Relaxed surfaces of N5Hf4H2 (P-3m1)

Miller indices refer to the conventional cell with roughly a = 3.2 Å, c = 13.7 Å. A slab's termination, or an adsorbate's site, needn't be the most stable one. Unless it was free, the lattice is the bulk crystal's, which may come from another functional.

A (0001) slab (2 H, 4 Hf and 5 N atoms), relaxed in PBEsol:
11
Lattice="3.2188 0 0 -1.6094 2.7875 0 0 0 27.0332" pbc="T T F"
H 1.609 0.929 7.512
N 1.609 0.929 8.536
Hf 0 0 9.639
N 0 1.858 10.926
Hf 1.609 0.929 12.224
N 0 0 13.517
Hf 0 1.858 14.809
N 1.609 0.929 16.108
Hf 0 0 17.394
N 0 1.858 18.497
H 0 1.858 19.522
